Relaxed surfaces of Y4BiS2 (Cmcm)

Miller indices refer to the conventional cell with roughly a = 4.1 Å, b = 12.9 Å, c = 13.3 Å. A slab's termination, or an adsorbate's site, needn't be the most stable one. Unless it was free, the lattice is the bulk crystal's, which may come from another functional.

A (130) slab (8 Bi, 16 S and 32 Y atoms), relaxed in r2SCAN:
56
Lattice="8.9135 0 0 0 13.3668 0 0 0 26.1682" pbc="T T F"
Bi 8.258 10.025 7.427
Y 2.354 10.025 7.943
S 3.025 7.437 8.233
Y 5.687 8.292 8.226
Y 5.687 11.759 8.226
S 3.025 12.613 8.233
S 6.652 0.824 8.777
S 6.652 5.859 8.777
Y 0.382 6.757 8.841
Y 0.382 13.294 8.841
Bi 1.416 3.342 9.155
Y 4.043 1.504 9.348
Y 4.043 5.179 9.348
Y 7.213 3.342 9.543
Y 8.699 10.025 10.645
Bi 5.583 10.025 10.751
Y 2.942 8.19 10.97
Y 2.942 11.86 10.97
S 0.306 7.485 11.4
S 0.306 12.565 11.4
Y 6.585 6.691 11.537
Y 6.585 13.359 11.537
S 3.95 0.777 11.964
S 3.95 5.906 11.964
Y 1.344 1.555 12.128
Y 1.344 5.129 12.128
Y 4.614 3.342 12.392
Bi 7.69 3.342 12.582
Bi 2.695 10.025 13.586
Y 5.77 10.025 13.777
Y 0.127 8.238 14.04
Y 0.127 11.812 14.04
S 6.435 7.461 14.204
S 6.435 12.59 14.204
Y 3.8 0.007 14.631
Y 3.8 6.676 14.631
S 1.165 0.801 14.768
S 1.165 5.882 14.768
Y 7.443 1.506 15.198
Y 7.443 5.177 15.198
Bi 4.802 3.342 15.417
Y 1.686 3.342 15.524
Y 3.172 10.025 16.626
Y 6.342 8.188 16.82
Y 6.342 11.863 16.82
Bi 0.055 10.025 17.014
Y 1.09 0.073 17.328
Y 1.09 6.61 17.328
S 3.733 7.508 17.392
S 3.733 12.542 17.392
S 7.36 0.753 17.935
Y 4.698 1.608 17.942
Y 4.698 5.075 17.942
S 7.36 5.93 17.935
Y 8.031 3.342 18.226
Bi 2.127 3.342 18.741

A (023) slab (12 Bi, 24 S and 48 Y atoms), relaxed in r2SCAN:
84
Lattice="4.0847 0 0 0 47.1539 0 0 0 26.311" pbc="T T F"
Y 0 23.387 8.052
Y 2.042 26.293 8.095
Y 0 2.511 8.189
Y 0 43.301 8.154
Y 2.042 46.573 8.16
Y 2.042 30.715 8.743
S 0 32.517 8.776
Y 0 6.922 8.962
S 2.042 8.722 9.04
S 0 20.919 9.168
Bi 0 28.329 9.32
S 0 36.231 9.341
Bi 2.042 4.513 9.467
Y 2.042 34.273 9.612
S 2.042 44.278 9.594
S 2.042 24.184 9.691
Bi 0 40.442 9.7
S 0 0.435 9.775
S 2.042 12.352 9.782
Bi 2.042 16.491 9.915
Y 2.042 38.064 9.857
Y 0 10.435 9.978
Y 0 14.202 10.217
Y 0 18.631 10.73
Y 2.042 21.751 10.735
Y 0 25.411 11.122
Y 0 45.296 11.081
Y 2.042 1.636 11.237
Y 2.042 42.207 11.27
Y 0 31.752 11.494
Y 2.042 7.917 11.736
Y 2.042 28.615 11.722
Y 0 4.766 11.883
Y 0 35.988 12.094
S 2.042 37.809 12.508
Y 2.042 12.194 12.554
Bi 2.042 33.709 12.815
S 0 14.072 12.909
S 2.042 26.176 12.886
S 0 2.316 13.047
Bi 0 9.831 13.143
Y 2.042 15.999 13.156
Bi 0 22.166 13.168
Y 0 39.576 13.156
S 0 29.682 13.264
S 2.042 5.822 13.425
S 0 17.926 13.402
Bi 2.042 45.442 13.496
Y 2.042 19.803 13.757
S 2.042 41.342 13.803
Y 0 43.163 14.217
Y 0 27.231 14.428
Y 2.042 3.382 14.589
Y 2.042 24.08 14.575
Y 0 0.246 14.817
Y 2.042 36.944 15.041
Y 2.042 30.361 15.074
Y 0 6.587 15.189
Y 0 33.855 15.23
Y 2.042 10.246 15.576
Y 0 13.366 15.581
Y 0 17.795 16.094
Y 0 21.562 16.333
Bi 2.042 15.506 16.396
S 2.042 19.646 16.529
S 0 31.562 16.536
Y 2.042 41.088 16.454
S 2.042 7.813 16.62
Bi 0 38.71 16.611
S 2.042 34.874 16.717
Y 2.042 44.878 16.699
Bi 2.042 27.485 16.844
Bi 0 3.668 16.991
S 0 42.92 16.97
S 0 11.078 17.143
S 2.042 23.275 17.271
Y 0 25.076 17.349
S 0 46.634 17.535
Y 2.042 1.282 17.568
Y 0 29.486 18.122
Y 2.042 5.705 18.216
Y 2.042 32.578 18.151
Y 0 35.851 18.157
Y 0 8.611 18.259

A (001) slab (4 Bi, 8 S and 16 Y atoms), relaxed in r2SCAN:
28
Lattice="4.0847 0 0 0 12.9478 0 0 0 28.6668" pbc="T T F"
Y 2.042 12.077 7.75
Bi 0 1.361 7.905
Y 2.042 3.118 9.434
Y 0 9.525 9.405
S 0 4.898 10.065
S 2.042 11.202 10.243
Y 0 0.012 10.906
Y 2.042 6.34 11.331
S 2.042 1.746 11.736
S 0 8.171 11.763
Y 0 3.464 12.466
Y 2.042 9.826 12.511
Y 2.042 0.921 14.308
Bi 0 11.499 14.305
Bi 2.042 5.025 14.362
Y 0 7.395 14.359
Y 0 3.352 16.156
Y 2.042 9.938 16.2
S 2.042 1.697 16.903
S 0 8.22 16.931
Y 0 12.813 17.336
Y 2.042 6.485 17.761
S 0 4.728 18.424
S 2.042 11.372 18.602
Y 0 9.592 19.233
Y 2.042 3.051 19.262
Bi 2.042 7.835 20.762
Y 0 5.603 20.917

A (012) slab (8 Bi, 16 S and 32 Y atoms), relaxed in r2SCAN:
56
Lattice="4.0847 0 0 0 29.1419 0 0 0 27.1824" pbc="T T F"
S 0 4.137 7.808
Y 0 14.873 8.786
S 2.042 21.095 8.796
Bi 2.042 28.966 8.769
Y 0 19.311 8.98
S 2.042 24.811 8.957
Y 2.042 5.15 9.093
Y 2.042 11.856 9.124
Y 0 26.711 9.207
Y 0 2.008 9.421
Y 0 8.455 9.4
Y 0 22.927 9.457
Bi 2.042 17.004 9.814
S 0 13.003 10.619
S 2.042 9.666 10.721
Bi 0 5.705 11.639
Y 2.042 20.684 11.586
Y 2.042 24.963 11.716
Y 2.042 14.369 11.922
S 0 26.846 11.871
Y 2.042 28.746 12.048
S 0 1.53 12.143
Y 0 10.828 12.112
Y 0 17.59 12.169
Y 2.042 3.389 12.324
Y 2.042 7.796 12.653
Bi 0 22.776 12.708
S 0 15.299 13.611
S 2.042 18.839 13.572
Bi 2.042 11.361 14.475
Y 0 26.341 14.529
Y 0 1.606 14.858
S 2.042 3.466 15.039
Y 2.042 16.548 15.013
Y 0 5.392 15.134
Y 2.042 23.31 15.07
S 2.042 7.292 15.311
Y 0 19.769 15.26
Y 0 9.175 15.466
Bi 2.042 28.433 15.544
Y 0 13.454 15.596
S 0 24.472 16.461
S 2.042 21.135 16.564
Bi 0 17.134 17.368
Y 2.042 11.211 17.725
Y 2.042 2.988 17.761
Y 2.042 25.682 17.782
Y 2.042 7.426 17.976
Y 0 22.282 18.058
Y 0 28.988 18.09
S 0 9.327 18.225
Y 2.042 14.827 18.203
Bi 0 5.171 18.414
S 0 13.043 18.387
Y 2.042 19.264 18.396
S 2.042 0.859 19.375
